Relaxed structures: RbCuTiN2

In RbCuTiN2, every Rb atom was replaced by Na, K, Cs or Tl. Each began in the structure of RbCuTiN2, and the atoms and the lattice relaxed within its symmetry.

CsCuTiN2 (P-4m2), unstable to distortion according to a learned potential, relaxed in PBEsol (Quantum ESPRESSO):
{"group": "P-4m2", "cell": {"a": 3.584, "c": 6.702}, "sites": [["Cs", "1a", 0, 0, 0], ["Cu", "1d", 0, 0, 0.5], ["N", "2g", 0, 0.5, 0.637], ["Ti", "1c", 0.5, 0.5, 0.5]]}

KCuTiN2 (P-4m2), held on the lattice of RbCuTiN2, relaxed in PBEsol (Quantum ESPRESSO):
{"group": "P-4m2", "cell": {"a": 3.564, "c": 6.418}, "sites": [["Cu", "1d", 0, 0, 0.5], ["K", "1a", 0, 0, 0], ["N", "2g", 0, 0.5, 0.6472], ["Ti", "1c", 0.5, 0.5, 0.5]]}
